Relaxed crystal structures

La3YS6 (P21/m), relaxed in r2SCAN+rVV10:
{"group": "P2_1/m", "cell": {"a": 7.532, "b": 4.097, "c": 15.6, "beta": 89.58}, "sites": [["La", "2e", 0.1434, 0.25, 0.2085], ["La", "2e", 0.6426, 0.25, 0.3043], ["Y", "2e", 0.7723, 0.25, 0.5424], ["La", "2e", 0.2649, 0.25, 0.9541], ["S", "2e", 0.0139, 0.25, 0.3982], ["S", "2e", 0.5074, 0.25, 0.1129], ["S", "2e", 0.1479, 0.25, 0.7756], ["S", "2e", 0.6501, 0.25, 0.7105], ["S", "2e", 0.3707, 0.25, 0.5576], ["S", "2e", 0.8717, 0.25, 0.9312]]}

DyY3S6 (P21/m), relaxed in r2SCAN+rVV10:
{"group": "P2_1/m", "cell": {"a": 7.284, "b": 3.87, "c": 15.133, "beta": 89.99}, "sites": [["Dy", "2e", 0.14, 0.25, 0.2044], ["Y", "2e", 0.64, 0.25, 0.2953], ["Y", "2e", 0.7668, 0.25, 0.5426], ["Y", "2e", 0.2667, 0.25, 0.9574], ["S", "2e", 0.0098, 0.25, 0.392], ["S", "2e", 0.5091, 0.25, 0.1079], ["S", "2e", 0.1505, 0.25, 0.7817], ["S", "2e", 0.6517, 0.25, 0.7185], ["S", "2e", 0.3767, 0.25, 0.5676], ["S", "2e", 0.8764, 0.25, 0.9323]]}

DyY3S6 (P21/m), relaxed in r2SCAN+rVV10:
{"group": "P2_1/m", "cell": {"a": 10.607, "b": 3.855, "c": 10.439, "beta": 90.07}, "sites": [["Dy", "2e", 0.3077, 0.25, 0.5028], ["Y", "2e", 0.8078, 0.25, 0.9951], ["Y", "2e", 0.9893, 0.25, 0.3133], ["Y", "2e", 0.4902, 0.25, 0.1873], ["S", "2e", 0.0466, 0.25, 0.8734], ["S", "2e", 0.5458, 0.25, 0.6263], ["S", "2e", 0.8807, 0.25, 0.5557], ["S", "2e", 0.3806, 0.25, 0.9447], ["S", "2e", 0.2277, 0.25, 0.1976], ["S", "2e", 0.727, 0.25, 0.3048]]}

NdY3S6 (P21/m), relaxed in r2SCAN+rVV10:
{"group": "P2_1/m", "cell": {"a": 10.722, "b": 3.917, "c": 10.427, "beta": 90.37}, "sites": [["Nd", "2e", 0.3044, 0.25, 0.5003], ["Y", "2e", 0.808, 0.25, 0.9946], ["Y", "2e", 0.9892, 0.25, 0.31], ["Y", "2e", 0.493, 0.25, 0.1845], ["S", "2e", 0.0456, 0.25, 0.8754], ["S", "2e", 0.5439, 0.25, 0.6332], ["S", "2e", 0.8867, 0.25, 0.5563], ["S", "2e", 0.38, 0.25, 0.9463], ["S", "2e", 0.2277, 0.25, 0.1978], ["S", "2e", 0.7314, 0.25, 0.2969]]}

Y3ScS6 (P21/m), relaxed in r2SCAN+rVV10:
{"group": "P2_1/m", "cell": {"a": 10.482, "b": 3.827, "c": 10.216, "beta": 90.24}, "sites": [["Y", "2e", 0.2995, 0.25, 0.4985], ["Y", "2e", 0.8113, 0.25, 0.9974], ["Sc", "2e", 0.989, 0.25, 0.3147], ["Y", "2e", 0.4905, 0.25, 0.1884], ["S", "2e", 0.0436, 0.25, 0.8654], ["S", "2e", 0.5445, 0.25, 0.6253], ["S", "2e", 0.8927, 0.25, 0.5561], ["S", "2e", 0.3782, 0.25, 0.9454], ["S", "2e", 0.2225, 0.25, 0.2029], ["S", "2e", 0.7366, 0.25, 0.3042]]}

LuY3S6 (P21/m), relaxed in r2SCAN+rVV10:
{"group": "P2_1/m", "cell": {"a": 7.257, "b": 3.853, "c": 15.068, "beta": 89.9}, "sites": [["Y", "2e", 0.1403, 0.25, 0.2058], ["Y", "2e", 0.6404, 0.25, 0.299], ["Lu", "2e", 0.7692, 0.25, 0.5419], ["Y", "2e", 0.2669, 0.25, 0.9568], ["S", "2e", 0.0121, 0.25, 0.3957], ["S", "2e", 0.5085, 0.25, 0.1088], ["S", "2e", 0.1511, 0.25, 0.7799], ["S", "2e", 0.6521, 0.25, 0.7145], ["S", "2e", 0.3764, 0.25, 0.5638], ["S", "2e", 0.8767, 0.25, 0.9318]]}

DyY3S6 (P21/m), relaxed in r2SCAN+rVV10:
{"group": "P2_1/m", "cell": {"a": 10.968, "b": 3.926, "c": 11.253, "beta": 108.71}, "sites": [["Y", "2e", 0.0446, 0.25, 0.1908], ["Dy", "2e", 0.161, 0.25, 0.5836], ["Y", "2e", 0.4328, 0.25, 0.3317], ["Y", "2e", 0.6824, 0.25, 0.0036], ["S", "2e", 0.111, 0.25, 0.9624], ["S", "2e", 0.3975, 0.25, 0.5629], ["S", "2e", 0.4786, 0.25, 0.1137], ["S", "2e", 0.7457, 0.25, 0.7767], ["S", "2e", 0.809, 0.25, 0.2512], ["S", "2e", 0.9179, 0.25, 0.5983]]}
